Relaxed surfaces of Tb2CdS4 (Pnma)

Miller indices refer to the conventional cell with roughly a = 13.8 Å, b = 8.1 Å, c = 6.6 Å. A slab's termination, or an adsorbate's site, needn't be the most stable one. Unless it was free, the lattice is the bulk crystal's, which may come from another functional.

A (010) slab (8 Cd, 32 S and 16 Tb atoms), relaxed in r2SCAN:
56
Lattice="6.588 0 0 0 13.5856 0 0 0 31.3078" pbc="T T F"
S 2.001 4.774 7.754
S 5.703 8.324 7.756
Tb 3.54 6.893 8.189
Cd 0.336 6.281 8.892
S 5.361 12.19 9.34
S 1.799 1.014 9.57
S 1.982 8.085 9.895
Tb 6.383 9.808 9.94
Tb 2.926 3.382 9.953
S 4.758 5.475 10.006
Cd 3.138 12.603 10.2
Tb 6.561 0.077 11.286
S 4.975 2.354 11.592
S 1.509 11.303 11.602
S 1.536 4.656 11.736
S 4.794 9.034 11.887
Tb 3.256 6.699 11.957
S 4.847 12.59 13.368
S 1.239 1.209 13.484
Cd 3.696 1.336 13.55
Tb 6.507 3.622 13.667
Tb 3.18 10.468 13.677
S 1.862 8.046 13.805
Cd 6.009 8.012 13.9
S 4.815 5.753 13.965
Tb 6.432 13.524 15.402
S 4.931 2.268 15.575
S 1.375 11.209 15.584
S 1.637 4.524 15.733
S 4.669 9.169 15.724
Tb 3.138 6.854 15.906
S 1.521 1.039 17.343
Cd 2.715 12.366 17.408
S 5.156 12.332 17.503
Tb 3.213 3.171 17.641
Tb 6.474 9.91 17.631
Cd 0.402 5.457 17.758
S 4.533 5.583 17.823
S 1.553 7.789 17.94
Tb 6.551 0.094 19.351
S 1.5 11.344 19.421
S 4.83 2.137 19.572
S 1.681 4.439 19.716
S 4.803 9.076 19.706
Tb 3.267 6.716 20.021
Cd 6.432 7.776 21.108
S 1.464 1.317 21.302
Tb 6.22 3.411 21.354
Tb 3.089 10.571 21.368
S 5.276 12.293 21.413
S 5.093 5.779 21.738
S 2.067 8.189 21.968
Cd 3.63 0.512 22.416
Tb 0.246 13.486 23.118
S 5.295 2.019 23.554
S 2.408 12.055 23.552

A (010) slab (8 Cd, 32 S and 16 Tb atoms), relaxed in r2SCAN with the first 28 atoms held:
56
Lattice="6.588 0 0 0 13.5856 0 0 0 29.3053" pbc="T T F"
S 1.639 0.997 11.664
Tb 3.333 3.142 11.664
Cd 0.527 5.455 11.664
S 4.662 5.565 11.664
S 1.656 7.789 11.664
Tb 6.549 9.935 11.664
Cd 2.767 12.248 11.664
S 5.22 12.357 11.664
S 1.796 4.45 13.636
S 1.499 11.243 13.636
Tb 0 0 13.651
S 5.09 2.342 13.667
Tb 3.294 6.793 13.651
S 4.793 9.135 13.667
S 1.368 1.228 15.638
Cd 3.821 1.338 15.638
Tb 0.039 3.65 15.638
S 4.933 5.796 15.638
S 1.926 8.021 15.638
Cd 6.061 8.131 15.638
Tb 3.255 10.443 15.638
S 4.95 12.589 15.638
Tb 0 0 17.626
S 5.09 2.342 17.61
S 1.796 4.45 17.641
Tb 3.294 6.793 17.626
S 4.793 9.135 17.61
S 1.499 11.243 17.641
S 1.05 1.313 7.416
S 2.245 8.106 7.416
S 5.06 5.679 7.6
S 4.822 12.471 7.6
Cd 3.298 0.746 8.066
Cd 6.584 7.539 8.066
Tb 6.52 3.585 8.225
Tb 3.363 10.378 8.225
S 4.822 2.147 9.578
S 1.862 4.492 9.644
Tb 3.366 6.762 9.598
S 5.06 8.94 9.578
S 1.433 11.285 9.644
Tb 6.516 13.555 9.598
S 1.578 1.088 19.519
S 1.716 7.881 19.519
S 4.739 5.585 19.566
S 5.143 12.377 19.566
Cd 0.628 5.471 19.748
Cd 2.666 12.264 19.748
Tb 3.414 3.155 19.926
Tb 6.468 9.948 19.926
Tb 6.537 0.157 21.376
Tb 3.345 6.95 21.376
S 1.981 4.625 21.67
S 1.313 11.418 21.67
S 4.744 1.93 21.75
S 5.138 8.723 21.75

A (101) slab (8 Cd, 32 S and 16 Tb atoms), relaxed in r2SCAN with the first 18 atoms held:
56
Lattice="7.9485 0 0 0 15.0987 0 0 0 27.4555" pbc="T T F"
S 1.987 13.487 11.803
Tb 1.987 3.302 12.322
Tb 1.987 10.817 12.392
S 1.987 8.058 12.53
Cd 5.961 5.138 12.67
S 5.961 7.731 12.673
S 0.015 1.454 13.134
S 3.959 1.454 13.134
Cd 5.961 12.228 13.618
Cd 1.987 15.095 13.838
S 3.99 10.77 14.321
S 7.933 10.77 14.321
S 1.987 4.493 14.783
Cd 1.987 7.086 14.785
S 5.961 4.166 14.925
Tb 5.961 1.407 15.064
Tb 5.961 8.923 15.134
S 5.961 13.836 15.652
Cd 5.961 14.867 7.867
S 3.993 13.531 8.433
S 7.93 13.531 8.433
S 1.987 7.404 8.84
S 5.961 6.914 8.913
Cd 1.987 9.854 9.022
S 5.961 1.681 9.496
Tb 5.961 4.373 9.512
Tb 5.961 12.041 9.528
S 1.987 1.812 10.029
S 3.985 10.341 10.444
S 7.938 10.341 10.444
Tb 0.099 0.092 10.668
Tb 3.875 0.092 10.668
Tb 3.995 7.577 10.672
Tb 7.927 7.577 10.672
S 0.008 4.811 11.119
S 3.966 4.811 11.119
S 5.961 13.622 11.597
S 1.987 13.701 15.858
S 3.982 7.413 16.337
S 7.941 7.413 16.337
Tb 0.021 4.647 16.784
Tb 3.953 4.647 16.784
Tb 4.073 12.132 16.788
Tb 7.849 12.132 16.788
S 0.01 1.883 17.012
S 3.964 1.883 17.012
S 5.961 10.412 17.426
Tb 1.987 0.183 17.927
Tb 1.987 7.851 17.944
S 1.987 10.544 17.959
Cd 5.961 2.371 18.434
S 1.987 5.31 18.543
S 5.961 4.82 18.616
S 0.018 13.792 19.023
S 3.956 13.792 19.023
Cd 1.987 12.456 19.588

A (011) slab (12 Cd, 48 S and 24 Tb atoms), relaxed in r2SCAN with the first 36 atoms held:
84
Lattice="10.3238 0 0 0 13.5856 0 0 0 30.4427" pbc="T T F"
S 9.379 2.342 12.534
S 4.218 4.45 12.534
Tb 6.717 3.142 12.608
Tb 1.555 3.65 12.608
S 9.19 9.135 12.762
S 4.028 11.243 12.762
Cd 1.194 8.131 13.044
Cd 6.356 12.248 13.044
Tb 3.06 0 13.906
S 5.635 0.997 13.913
S 0.473 5.796 13.913
Tb 8.222 6.793 13.906
S 5.646 7.789 13.9
S 0.484 12.589 13.9
Cd 10.088 1.338 14.769
Cd 4.926 5.455 14.769
S 2.092 2.342 15.05
S 7.254 4.45 15.05
Tb 4.565 9.935 15.204
Tb 9.727 10.443 15.204
S 1.902 9.135 15.279
S 7.064 11.243 15.279
S 8.879 8.021 16.227
S 3.717 12.357 16.227
Tb 6.12 0 16.442
Tb 0.958 6.793 16.442
S 8.522 1.228 16.657
S 3.36 5.565 16.657
S 5.175 2.342 17.606
S 0.013 4.45 17.606
Tb 2.513 3.142 17.68
Tb 7.674 3.65 17.68
S 4.986 9.135 17.835
S 10.148 11.243 17.835
Cd 7.314 8.131 18.116
Cd 2.152 12.248 18.116
S 3.046 9.25 7.703
S 8.208 11.128 7.703
Cd 5.213 8.149 8.134
Cd 0.051 12.23 8.134
S 9.77 7.697 8.704
S 4.608 12.682 8.704
S 9.715 0.937 8.781
S 4.553 5.856 8.781
Tb 2.06 6.997 8.917
Tb 7.222 13.381 8.917
Tb 8.801 9.835 9.992
Tb 3.639 10.544 9.992
Cd 4.328 1.086 10.134
S 6.494 2.171 10.133
S 1.332 4.621 10.133
Cd 9.49 5.707 10.134
S 6.134 9.151 10.256
S 0.972 11.227 10.256
Tb 10.291 0.051 11.23
Tb 5.129 6.742 11.23
S 2.786 8.12 11.199
S 7.948 12.258 11.199
S 2.392 1.229 11.608
S 7.554 5.564 11.608
S 1.375 1.008 18.969
S 6.537 5.785 18.969
Tb 3.935 6.84 19.02
S 1.392 7.833 19.046
S 6.554 12.546 19.046
Tb 9.097 13.539 19.02
Cd 5.706 1.267 19.842
Cd 0.544 5.526 19.842
S 8.145 2.31 20.111
S 2.983 4.483 20.111
Tb 0.26 10.108 20.126
Tb 5.421 10.271 20.126
S 7.994 9.096 20.456
S 2.832 11.282 20.456
Tb 1.816 0.164 21.398
Tb 6.978 6.629 21.398
S 4.696 7.99 21.375
S 9.858 12.389 21.375
S 4.381 1.001 21.915
S 9.543 5.792 21.915
Tb 3.683 3.419 22.369
Tb 8.845 3.374 22.369
S 1.125 2.445 22.826
S 6.287 4.348 22.826

A (001) slab (8 Cd, 32 S and 16 Tb atoms), relaxed in r2SCAN:
56
Lattice="7.9485 0 0 0 13.5856 0 0 0 30.7969" pbc="T T F"
Cd 5.961 12.248 7.986
S 5.961 1.008 8.767
S 3.996 11.155 9.037
S 7.927 11.155 9.037
S 1.987 1.567 9.204
Tb 0.03 0.039 10.279
Tb 3.944 0.039 10.279
Tb 5.961 10.291 10.663
Cd 1.987 8.455 10.985
Tb 1.987 3.333 11.1
S 1.987 5.972 11.707
S 5.961 12.595 11.891
S 1.987 12.407 11.967
S 3.996 9.156 12.237
S 7.926 9.156 12.237
S 0.014 2.098 12.256
S 3.96 2.098 12.256
S 5.961 5.414 12.272
Cd 1.987 0.845 13.428
Tb 4.031 6.711 13.56
Tb 7.892 6.711 13.56
Tb 5.961 3.201 13.832
Tb 1.987 10.442 13.827
Cd 5.961 12.469 14.342
S 1.987 7.915 14.945
S 5.961 7.874 15.148
S 0.005 4.524 15.274
S 3.97 4.524 15.274
S 0.005 11.317 15.523
S 3.97 11.317 15.523
S 5.961 1.081 15.649
S 1.987 1.122 15.852
Cd 5.961 5.676 16.455
Tb 1.987 3.65 16.97
Tb 5.961 9.994 16.965
Tb 4.031 13.504 17.237
Tb 7.892 13.504 17.237
Cd 1.987 7.637 17.369
S 0.014 8.891 18.541
S 3.96 8.891 18.541
S 5.961 12.207 18.524
S 3.996 2.363 18.56
S 7.926 2.363 18.56
S 1.987 5.614 18.83
S 5.961 5.802 18.906
S 1.987 12.764 19.09
Tb 1.987 10.126 19.697
Cd 1.987 1.663 19.812
Tb 5.961 3.499 20.134
Tb 0.03 6.832 20.518
Tb 3.944 6.832 20.518
S 1.987 8.36 21.593
S 3.996 4.363 21.76
S 7.927 4.363 21.76
S 5.961 7.8 22.029
Cd 5.961 5.455 22.811

A (121) slab (16 Cd, 64 S and 32 Tb atoms), relaxed in r2SCAN:
112
Lattice="15.0987 0 0 -5.7491 14.2736 0 0 0 29.3577" pbc="T T F"
S -1.055 12.809 7.803
S 10.728 9.513 8.247
S 13.947 2.33 8.399
S -4.783 13.386 8.466
S 5.121 14.098 8.82
S 7.742 7.143 9.065
Tb -2.918 11.622 9.232
Tb 7.829 14.115 9.182
S 7.307 11.325 9.433
S 10.319 4.213 9.595
Cd -3.117 8.054 9.702
Tb 0.293 13.698 9.693
Tb 7.664 4.575 9.764
Tb -0.206 4.054 9.918
Cd 5.424 7.085 9.852
Tb 4.793 11.744 9.914
Cd 2.127 0.525 10.021
S 4.911 4.698 10.017
Cd 10.03 1.757 10.071
S 1.94 11.644 10.089
S 7.343 1.799 10.17
Tb 8.854 9.313 10.237
S 4.073 9.052 10.358
S -1.23 9.565 10.563
S 1.341 6.292 10.861
Tb 1.38 9.037 10.913
S 1.716 2.698 11.076
S -1.825 13.453 11.239
S 10.568 11.073 11.544
S 13.82 0.292 11.826
S 10.82 7.372 11.762
S -1.62 4.066 12.128
Tb 3.39 4.615 12.196
Tb 10.778 4.63 12.191
S 8.036 4.78 12.372
Cd 2.352 11.996 12.603
S 4.906 12.029 12.558
S 10.277 1.88 12.703
S 7.455 9.024 12.772
Tb -2.819 9.486 12.849
Tb 7.548 2.176 12.899
Cd 0.022 5.851 13.042
Tb 4.781 9.287 13.031
Cd 9.438 12.699 12.984
S 4.774 2.442 13.222
Tb 0.137 2.22 13.299
S 2.001 9.593 13.403
Cd 7.084 6.645 13.642
S 4.483 6.657 13.676
S 1.239 13.902 13.664
Tb 6.135 14.19 13.714
Tb -1.528 14.029 13.901
S -1.168 7.695 14.158
S 1.58 0.147 14.281
S 1.537 4.296 14.35
S -1.399 11.313 14.391
S 10.687 5.054 15.008
S 7.874 12.311 14.966
S 10.644 9.203 15.077
S 13.392 1.655 15.2
Tb 8.003 9.595 15.457
Tb 0.34 9.433 15.644
Cd 5.14 2.705 15.715
S 7.741 2.693 15.682
S 5.236 9.722 15.694
S 4.474 14.031 15.955
S 7.45 6.908 16.135
Tb 12.087 7.13 16.059
Tb 7.443 0.063 16.327
Cd 12.202 3.499 16.316
Cd -2.963 10.925 16.374
Tb 4.676 7.174 16.459
Tb 9.294 14.138 16.509
S 4.769 0.326 16.586
S 1.947 7.47 16.655
S 1.569 11.594 16.8
Cd 4.123 11.627 16.755
S 4.188 4.57 16.986
Tb 1.446 4.72 17.167
Tb 8.834 4.735 17.161
S -1.254 5.284 17.23
S -1.595 9.058 17.532
S 1.404 1.978 17.596
S -4.093 12.551 17.814
S 8.3 10.17 18.118
S 10.508 6.652 18.282
Tb 10.844 0.313 18.444
S 10.883 3.058 18.497
S 7.705 14.058 18.795
S 8.151 0.298 19
Tb 3.37 0.037 19.121
S 4.881 7.551 19.188
S 7.313 4.652 19.341
Cd 2.194 7.593 19.287
Cd 10.097 8.825 19.337
S 4.535 11.98 19.269
Tb 12.43 5.296 19.44
Tb 1.682 11.879 19.444
Cd 6.8 2.265 19.506
Tb 4.56 4.775 19.593
Cd 0.242 1.295 19.656
Tb 6.182 9.925 19.665
S 1.906 5.137 19.762
S -0.832 12.299 19.924
Tb 9.393 12.002 20.126
Tb -1.354 9.508 20.176
S 4.482 2.207 20.293
S 1.354 9.525 20.538
S -3.841 10.237 20.892
S -1.723 7.02 20.959
S -4.253 14.111 21.111
S 7.53 10.815 21.555

A (111) slab (12 Cd, 48 S and 24 Tb atoms), relaxed in r2SCAN with the first 33 atoms held:
84
Lattice="10.3238 0 0 4.2041 14.5016 0 0 0 29.4895" pbc="T T F"
S 1.801 0.699 12.296
S 10.5 4.455 12.442
S 8.882 8.089 12.584
Cd 9.602 10.58 12.587
S 7.274 11.619 12.675
Tb 4.204 1.774 12.927
Tb 6.306 9.025 12.927
S 5.338 6.43 13.179
Cd 3.01 7.47 13.267
S 3.731 9.961 13.269
S 12.436 13.594 13.412
S 6.607 2.85 13.558
Cd 4.44 14.437 14.027
S 3.26 3.562 14.836
S 8.893 14.457 14.948
S 10.31 10.739 15.032
S 11.769 6.912 15.075
Tb 10.921 4.285 15.186
Tb 12.973 11.515 15.242
Tb 7.264 0.887 15.303
Tb 9.366 8.138 15.303
Tb 5.759 4.761 15.364
Tb 7.811 11.991 15.42
S 6.963 9.364 15.531
S 8.422 5.537 15.574
S 9.839 1.818 15.658
S 5.149 12.714 15.769
Cd 3.968 1.839 16.579
S 12.125 13.426 17.048
S 6.296 2.681 17.194
S 4.678 6.315 17.336
Cd 5.398 8.806 17.339
S 3.07 9.845 17.426
S 12.999 9.939 7.795
Cd 13.654 12.309 8.003
S 11.491 13.505 7.961
S 5.411 4.139 8.183
Tb 10.488 10.946 8.284
S 7.916 11.811 8.449
S 9.659 8.367 8.549
Tb 8.008 3.823 8.64
S 2.215 0.978 8.676
S 10.523 4.607 8.692
Cd 4.391 2.114 9.245
Cd 7.58 9.487 9.174
S 8.734 1.831 10.203
S 5.632 8.565 10.291
S 4.248 12.558 10.325
Tb 6.923 13.438 10.336
Tb 1.088 2.683 10.397
Tb 4.857 5.83 10.38
Tb 3.278 9.905 10.402
S 7.55 5.588 10.484
Tb 10.136 6.576 10.484
Tb 11.975 13.807 10.583
S 2.442 7.281 10.787
S 11.198 11.177 10.831
S 5.194 0.219 10.927
S 3.485 3.706 11.229
Cd 8.247 3.653 11.975
Tb 4.258 14.488 17.639
Tb 12.345 7.281 17.758
S 11.295 4.732 17.937
Cd 8.781 5.746 18.091
S 9.774 8.157 18.082
S 8.192 11.851 18.216
S 2.502 0.97 18.45
Cd 10.57 12.547 18.753
Tb 1.631 3.066 19.732
S 9.421 1.794 19.787
Tb 6.622 2.668 19.765
S 6.135 8.885 19.818
Tb 5.111 6.28 19.912
Tb 8.769 9.92 19.996
Tb 3.568 10.106 19.97
S 4.554 12.788 19.964
S 7.563 5.141 20.164
Tb 7.435 13.369 20.232
S 2.804 7.554 20.341
S 5.955 0.074 20.473
S 4.145 3.719 20.46
S 11.373 10.905 20.472
Cd 12.663 13.953 20.492
S 7.87 11.507 21.824

A (211) slab (12 Cd, 48 S and 24 Tb atoms), relaxed in r2SCAN with the first 34 atoms held:
84
Lattice="10.3238 0 0 -1.9156 16.9553 0 0 0 28.3959" pbc="T T F"
S 1.344 10.285 11.754
S 7.274 1.671 11.937
S 1.815 16.867 12.044
S 7.924 8.382 12.054
Tb 9.005 10.881 12.293
S 6.006 5.214 12.577
Tb 3.843 11.289 12.597
Cd 2.052 8.143 12.944
S -0.471 13.434 12.922
S 6.506 11.974 13.016
S 2.112 3.36 13.199
Tb 8.408 6.07 13.485
Tb 7.45 14.547 13.485
S 4.38 8.779 13.771
S -0.013 0.165 13.954
Cd 4.44 3.996 14.025
S 5.048 15.66 14.047
Tb 2.649 0.851 14.373
S 0.487 6.925 14.392
Tb 7.811 1.258 14.677
S 8.893 3.758 14.915
S 2.762 12.227 14.926
S -0.782 10.469 15.032
S 5.149 1.854 15.215
Cd 7.214 11.442 15.408
Tb 1.144 4.552 15.517
Tb 0.186 13.03 15.517
Cd 3.482 14.618 15.626
S 7.464 7.25 15.818
S 1.155 15.591 16.002
S 3.72 5.347 16.118
S 7.935 13.832 16.108
Tb 4.801 7.847 16.357
S 1.801 2.179 16.642
S 2.198 11.468 7.811
S 5.821 13.521 7.79
Tb 3.134 13.839 8.469
S 0.419 14.991 8.842
S 3.662 16.507 8.829
Tb 8.196 14.037 8.981
S 6.27 6.272 9.131
Cd 6.17 11.537 9.177
Tb 2.273 9.537 9.441
Tb 3.253 0.652 9.569
S 0.824 1.863 9.733
S 4.133 3.202 9.731
S 8.622 11.567 9.663
Cd 8.415 6.899 10.113
S 4.711 9.941 10.261
Tb 6.629 3.89 10.412
S 2.616 6.92 10.564
Tb 1.801 4.165 10.724
S 7.067 15.395 10.885
S 9.369 4.805 11.015
S 3.447 13.533 11.071
Cd 1.06 14.492 11.309
Tb 5.233 7.527 11.375
Tb 4.448 16.147 11.372
Cd 9.769 0.927 11.555
Tb -0.369 8.183 16.784
S 5.639 10.396 16.941
S 2.269 9.017 16.964
S 8.343 0.22 17.144
Cd 8.157 5.095 17.168
Tb 4.355 3.032 17.475
Cd 0.473 0.412 17.714
S 0.2 5.739 17.743
Tb 3.287 11.555 17.708
S 4.131 14.173 18.037
S 0.868 12.675 18.146
S 6.68 3.671 18.545
Tb 1.638 15.319 18.589
Tb 6.859 14.735 18.824
S 4.374 0.861 19.044
S 5.274 7.348 18.966
S 8.927 9.116 19.057
Cd -1.108 11.573 19.055
Tb 6.981 1.086 19.253
Cd 3.132 8.537 19.277
S -0.887 15.632 19.299
Tb 6.327 9.838 19.447
S 7.135 12.372 20.022
S 3.822 10.721 20.187
S 6.039 16.265 20.728
